Relaxed structures from a DFT study of the reaction PH3(g) → PH2* + H* (dissociative adsorption; PH2 goes to the Ge rest atom and H to the Ge adatom) at an adatom and the nearest rest atom (bare Ge and bare Ge) on clean Ge(111)-2×2 with adatoms

They can include metastable forms and reference structures, such as a clean host or a free molecule. Learned potentials proposed many of the starting structures, and made any amorphous part.

A slab (Ge99H15P), relaxed in r2SCAN+rVV10 with the first 36 atoms held:
115
Lattice="13.8573 0 0 6.9286 12.0007 0 0 0 30" pbc="T T F"
H 0 0 6
H 6.929 0 6
H 3.464 2 6
H 10.393 2 6
H 6.929 4 6
H 13.857 4 6
H 3.464 6 6
H 10.393 6 6
H 6.929 8.001 6
H 13.857 8.001 6
H 10.393 10.001 6
H 17.322 10.001 6
Ge 0 0 7.54
Ge 6.929 0 7.54
Ge 3.464 2 7.54
Ge 10.393 2 7.54
Ge 6.929 4 7.54
Ge 13.857 4 7.54
Ge 3.464 6 7.54
Ge 10.393 6 7.54
Ge 6.929 8.001 7.54
Ge 13.857 8.001 7.54
Ge 10.393 10.001 7.54
Ge 17.322 10.001 7.54
Ge 2.309 0 8.357
Ge 9.238 0 8.357
Ge 5.774 2 8.357
Ge 12.703 2 8.357
Ge 2.309 4 8.357
Ge 9.238 4 8.357
Ge 5.774 6 8.357
Ge 12.703 6 8.357
Ge 9.238 8.001 8.357
Ge 16.167 8.001 8.357
Ge 5.774 10.001 8.357
Ge 12.703 10.001 8.357
Ge 2.304 0.004 10.807
Ge 5.775 1.999 10.758
Ge 12.704 1.999 10.807
Ge 9.238 4.007 10.807
Ge 16.161 3.995 10.808
Ge 5.782 6.003 10.808
Ge 12.704 6 10.763
Ge 9.239 7.999 10.807
Ge 16.168 8 10.806
Ge 5.775 10 10.763
Ge 12.711 9.996 10.808
Ge 16.167 11.992 10.808
Ge 4.631 0.018 11.588
Ge 8.062 1.999 11.588
Ge 4.631 3.98 11.591
Ge 11.561 4.02 11.604
Ge 14.989 5.999 11.605
Ge 4.633 8.02 11.605
Ge 11.561 7.978 11.605
Ge 8.06 9.999 11.604
Ge 18.49 11.978 11.605
Ge 15.007 1.998 11.652
Ge 8.088 6.005 11.653
Ge 15.018 9.992 11.652
Ge 4.652 0.045 14.036
Ge 8.027 1.995 14.036
Ge 4.651 3.946 14.04
Ge 14.985 1.995 14.121
Ge 11.591 4.065 14.057
Ge 8.102 6.021 14.122
Ge 14.936 5.995 14.057
Ge 11.591 7.927 14.058
Ge 4.662 8.064 14.058
Ge 8.006 9.995 14.056
Ge 15.032 9.968 14.121
Ge 18.52 11.927 14.058
Ge 10.408 1.994 14.518
Ge 17.319 6.004 14.524
Ge 10.39 9.984 14.519
Ge 3.439 1.994 14.927
Ge 6.947 4.02 14.928
Ge 13.876 11.968 14.922
Ge 0.008 0 15.01
Ge 13.864 3.989 15.008
Ge 10.39 5.994 15.011
Ge 6.935 7.989 15.008
Ge 13.864 8 15.011
Ge 17.32 9.995 15.011
Ge 10.411 1.995 16.915
Ge 17.32 6.007 16.92
Ge 10.394 9.986 16.916
Ge 3.378 1.997 17.418
Ge 6.977 4.075 17.42
Ge 13.912 11.908 17.411
Ge 13.774 4.119 17.511
Ge 10.56 6.011 17.515
Ge 13.797 7.847 17.515
Ge 6.871 8.134 17.51
Ge 17.488 9.978 17.515
Ge 20.698 11.862 17.513
Ge 5.783 1.988 17.869
Ge 9.371 0.092 18.123
Ge 12.595 1.989 18.088
Ge 9.366 3.894 18.123
Ge 16.203 4.15 18.131
Ge 5.629 6.046 18.131
Ge 16.23 7.895 18.096
Ge 9.304 8.092 18.088
Ge 12.56 9.932 18.127
Ge 9.27 11.839 18.122
Ge 12.712 5.987 18.743
Ge 5.784 9.988 18.742
Ge 10.434 1.992 19.639
Ge 10.38 9.963 19.642
Ge 17.309 6.025 19.653
P 5.777 1.969 20.242
H 5.105 0.889 20.849
H 7.039 1.924 20.866
H 5.177 3.081 20.867

A slab (Ge99H15P, net moment 2 μB), relaxed in r2SCAN+rVV10 with the first 36 atoms held:
115
Lattice="13.8573 0 0 6.9286 12.0007 0 0 0 30" pbc="T T F"
H 0 0 6
H 6.929 0 6
H 3.464 2 6
H 10.393 2 6
H 6.929 4 6
H 13.857 4 6
H 3.464 6 6
H 10.393 6 6
H 6.929 8.001 6
H 13.857 8.001 6
H 10.393 10.001 6
H 17.322 10.001 6
Ge 0 0 7.54
Ge 6.929 0 7.54
Ge 3.464 2 7.54
Ge 10.393 2 7.54
Ge 6.929 4 7.54
Ge 13.857 4 7.54
Ge 3.464 6 7.54
Ge 10.393 6 7.54
Ge 6.929 8.001 7.54
Ge 13.857 8.001 7.54
Ge 10.393 10.001 7.54
Ge 17.322 10.001 7.54
Ge 2.309 0 8.357
Ge 9.238 0 8.357
Ge 5.774 2 8.357
Ge 12.703 2 8.357
Ge 2.309 4 8.357
Ge 9.238 4 8.357
Ge 5.774 6 8.357
Ge 12.703 6 8.357
Ge 9.238 8.001 8.357
Ge 16.167 8.001 8.357
Ge 5.774 10.001 8.357
Ge 12.703 10.001 8.357
Ge 2.303 0.005 10.808
Ge 5.773 2.001 10.758
Ge 12.703 2 10.806
Ge 9.238 4.009 10.808
Ge 16.16 3.996 10.808
Ge 5.781 6.005 10.807
Ge 12.703 6.001 10.762
Ge 9.238 8 10.806
Ge 16.167 8.001 10.807
Ge 5.774 10.001 10.762
Ge 12.71 9.997 10.808
Ge 16.166 11.993 10.808
Ge 4.631 0.019 11.589
Ge 8.061 1.999 11.589
Ge 4.631 3.98 11.589
Ge 11.561 4.022 11.603
Ge 14.987 5.999 11.604
Ge 4.633 8.022 11.604
Ge 11.561 7.978 11.604
Ge 8.058 10 11.603
Ge 18.489 11.978 11.604
Ge 15.005 2 11.653
Ge 8.087 6.006 11.653
Ge 15.016 9.994 11.653
Ge 4.647 0.052 14.038
Ge 8.023 2.002 14.038
Ge 4.648 3.952 14.037
Ge 14.98 2 14.122
Ge 11.588 4.072 14.056
Ge 8.1 6.029 14.122
Ge 14.931 6.001 14.056
Ge 11.588 7.933 14.056
Ge 4.66 8.071 14.056
Ge 8.001 10.001 14.056
Ge 15.028 9.973 14.123
Ge 18.515 11.932 14.056
Ge 10.404 2 14.515
Ge 17.316 6.011 14.518
Ge 10.386 9.991 14.517
Ge 3.434 2.001 14.927
Ge 6.943 4.028 14.928
Ge 13.873 11.973 14.926
Ge 0.002 0.004 15.01
Ge 13.861 3.995 15.01
Ge 10.389 6.001 15.011
Ge 6.931 7.995 15.01
Ge 13.859 8.005 15.011
Ge 17.317 10.001 15.011
Ge 10.403 2.012 16.91
Ge 17.31 6.022 16.912
Ge 10.384 9.999 16.911
Ge 3.369 2.008 17.419
Ge 6.971 4.088 17.42
Ge 13.903 11.922 17.419
Ge 13.763 4.134 17.514
Ge 10.552 6.024 17.515
Ge 13.789 7.86 17.516
Ge 6.862 8.15 17.514
Ge 17.48 9.99 17.515
Ge 20.688 11.875 17.514
Ge 5.773 2.003 17.869
Ge 9.363 0.108 18.118
Ge 12.584 2.004 18.088
Ge 9.361 3.904 18.122
Ge 16.194 4.166 18.123
Ge 5.619 6.061 18.123
Ge 16.224 7.903 18.095
Ge 9.296 8.107 18.089
Ge 12.549 9.947 18.122
Ge 9.263 11.847 18.123
Ge 12.703 6.002 18.746
Ge 5.774 10.002 18.746
Ge 10.426 2.002 19.637
Ge 17.304 6.034 19.648
Ge 10.374 9.974 19.642
P 5.763 1.989 20.242
H 5.087 0.914 20.851
H 7.024 1.941 20.869
H 5.166 3.105 20.861

A slab (Ge99H15P), relaxed in r2SCAN+rVV10 with the first 36 atoms held:
115
Lattice="13.8573 0 0 6.9286 12.0007 0 0 0 30" pbc="T T F"
H 0 0 6
H 6.929 0 6
H 3.464 2 6
H 10.393 2 6
H 6.929 4 6
H 13.857 4 6
H 3.464 6 6
H 10.393 6 6
H 6.929 8.001 6
H 13.857 8.001 6
H 10.393 10.001 6
H 17.322 10.001 6
Ge 0 0 7.54
Ge 6.929 0 7.54
Ge 3.464 2 7.54
Ge 10.393 2 7.54
Ge 6.929 4 7.54
Ge 13.857 4 7.54
Ge 3.464 6 7.54
Ge 10.393 6 7.54
Ge 6.929 8.001 7.54
Ge 13.857 8.001 7.54
Ge 10.393 10.001 7.54
Ge 17.322 10.001 7.54
Ge 2.309 0 8.357
Ge 9.238 0 8.357
Ge 5.774 2 8.357
Ge 12.703 2 8.357
Ge 2.309 4 8.357
Ge 9.238 4 8.357
Ge 5.774 6 8.357
Ge 12.703 6 8.357
Ge 9.238 8.001 8.357
Ge 16.167 8.001 8.357
Ge 5.774 10.001 8.357
Ge 12.703 10.001 8.357
Ge 2.302 0.006 10.809
Ge 5.772 2.003 10.757
Ge 12.704 1.997 10.808
Ge 9.237 4.01 10.809
Ge 16.161 4 10.807
Ge 5.777 6.005 10.807
Ge 12.707 5.999 10.76
Ge 9.24 7.998 10.808
Ge 16.168 7.998 10.806
Ge 5.772 9.996 10.76
Ge 12.713 9.998 10.81
Ge 16.164 11.99 10.81
Ge 4.631 0.019 11.59
Ge 8.061 2 11.59
Ge 4.632 3.978 11.591
Ge 11.561 4.02 11.601
Ge 14.983 6 11.608
Ge 4.634 8.026 11.608
Ge 11.564 7.977 11.604
Ge 8.06 9.998 11.601
Ge 18.488 11.975 11.604
Ge 15.007 2.003 11.653
Ge 8.083 6.006 11.653
Ge 15.018 9.99 11.66
Ge 4.646 0.069 14.045
Ge 8.01 2.011 14.045
Ge 4.636 3.972 14.027
Ge 14.956 6 14.049
Ge 4.647 8.049 14.049
Ge 14.983 2.007 14.121
Ge 11.607 4.074 14.059
Ge 8.092 6.029 14.121
Ge 11.61 7.924 14.062
Ge 7.99 9.986 14.059
Ge 15.032 9.967 14.132
Ge 18.511 11.909 14.062
Ge 10.405 1.997 14.476
Ge 10.389 9.989 14.476
Ge 17.316 6.009 14.586
Ge 3.433 2.019 14.937
Ge 6.928 4.036 14.937
Ge 13.874 11.972 14.929
Ge 0.006 0.004 14.997
Ge 13.875 4.004 15.023
Ge 10.386 5.997 14.997
Ge 6.917 7.987 15.023
Ge 13.876 7.992 15.033
Ge 17.32 9.98 15.033
Ge 10.423 1.988 16.878
Ge 3.469 5.993 16.939
Ge 10.389 9.968 16.877
Ge 3.36 2.067 17.431
Ge 6.924 4.123 17.431
Ge 13.896 11.934 17.429
Ge 13.843 4.147 17.53
Ge 10.584 6.007 17.504
Ge 13.872 7.818 17.544
Ge 6.809 8.086 17.53
Ge 17.472 9.897 17.544
Ge 20.685 11.839 17.503
Ge 5.767 2.012 17.881
Ge 12.632 2.01 18.016
Ge 9.338 3.901 18.045
Ge 9.265 8.067 18.017
Ge 9.275 11.865 18.044
Ge 9.38 0.059 18.065
Ge 12.582 9.907 18.065
Ge 16.247 4.222 18.27
Ge 5.542 6.042 18.269
Ge 16.285 7.797 18.262
Ge 12.719 5.985 18.754
Ge 5.779 9.979 18.754
Ge 10.434 2 19.49
Ge 10.373 9.966 19.49
Ge 17.314 6.015 20.01
P 5.676 2.166 20.25
H 5.045 3.337 20.719
H 4.975 1.154 20.935
H 6.903 2.188 20.942

A slab (Ge99H15P), relaxed in r2SCAN+rVV10 with the first 36 atoms held:
115
Lattice="13.8573 0 0 6.9286 12.0007 0 0 0 30" pbc="T T F"
H 0 0 6
H 6.929 0 6
H 3.464 2 6
H 10.393 2 6
H 6.929 4 6
H 13.857 4 6
H 3.464 6 6
H 10.393 6 6
H 6.929 8.001 6
H 13.857 8.001 6
H 10.393 10.001 6
H 17.322 10.001 6
Ge 0 0 7.54
Ge 6.929 0 7.54
Ge 3.464 2 7.54
Ge 10.393 2 7.54
Ge 6.929 4 7.54
Ge 13.857 4 7.54
Ge 3.464 6 7.54
Ge 10.393 6 7.54
Ge 6.929 8.001 7.54
Ge 13.857 8.001 7.54
Ge 10.393 10.001 7.54
Ge 17.322 10.001 7.54
Ge 2.309 0 8.357
Ge 9.238 0 8.357
Ge 5.774 2 8.357
Ge 12.703 2 8.357
Ge 2.309 4 8.357
Ge 9.238 4 8.357
Ge 5.774 6 8.357
Ge 12.703 6 8.357
Ge 9.238 8.001 8.357
Ge 16.167 8.001 8.357
Ge 5.774 10.001 8.357
Ge 12.703 10.001 8.357
Ge 2.302 0.01 10.808
Ge 5.77 2.002 10.759
Ge 12.709 2.002 10.807
Ge 9.232 4.01 10.807
Ge 16.16 3.995 10.808
Ge 5.78 6.003 10.809
Ge 12.702 6.004 10.759
Ge 9.232 7.995 10.808
Ge 16.16 8.01 10.808
Ge 12.709 10.002 10.809
Ge 19.629 10 10.759
Ge 16.16 11.995 10.807
Ge 4.628 0.021 11.595
Ge 8.056 2.001 11.593
Ge 4.628 3.982 11.596
Ge 11.559 4.025 11.592
Ge 14.988 6.002 11.599
Ge 11.557 7.982 11.599
Ge 18.485 8.021 11.599
Ge 8.058 10.002 11.596
Ge 18.488 11.979 11.592
Ge 15.009 2.001 11.67
Ge 8.081 6.002 11.67
Ge 15.01 10.002 11.67
Ge 4.658 0.077 14.047
Ge 8.001 2.003 14.04
Ge 4.659 3.928 14.047
Ge 11.586 4.078 14.039
Ge 7.994 10.004 14.048
Ge 18.515 11.929 14.039
Ge 15.007 2.003 14.146
Ge 8.08 6.004 14.145
Ge 14.924 6.004 14.052
Ge 11.586 7.927 14.051
Ge 18.513 8.079 14.051
Ge 15.009 10.004 14.146
Ge 10.397 2.002 14.469
Ge 17.32 6.001 14.479
Ge 10.39 10.002 14.476
Ge 6.931 -0.001 14.998
Ge 13.854 0.01 15.001
Ge 3.453 2.002 15.002
Ge 6.931 4.006 14.997
Ge 13.854 3.995 15.002
Ge 10.381 5.999 15.007
Ge 6.928 7.997 15.003
Ge 13.858 8.01 15.005
Ge 17.31 10.007 15.006
Ge 10.376 2.016 16.844
Ge 17.313 6.022 16.873
Ge 10.385 10.016 16.868
Ge 6.841 0.155 17.5
Ge 3.623 2.012 17.504
Ge 6.835 3.864 17.497
Ge 13.769 4.154 17.507
Ge 10.552 6.001 17.512
Ge 13.764 7.863 17.507
Ge 6.84 8.154 17.506
Ge 17.48 10.021 17.51
Ge 20.694 11.862 17.506
Ge 9.287 0.119 18.03
Ge 12.579 2.007 18.005
Ge 9.281 3.899 18.033
Ge 16.215 4.103 18.029
Ge 5.665 6.008 18.029
Ge 16.211 7.926 18.034
Ge 9.288 8.098 18.026
Ge 12.593 10.01 18.029
Ge 9.283 11.919 18.033
Ge 5.767 2.009 18.75
Ge 12.697 6.006 18.763
Ge 19.625 10.006 18.763
Ge 10.346 2.004 19.481
Ge 17.318 6.008 19.465
Ge 10.388 10.007 19.458
H 7.665 0.906 21.597
P 8.614 1.872 22.007
H 7.698 2.95 22.011
H 8.499 1.594 23.394
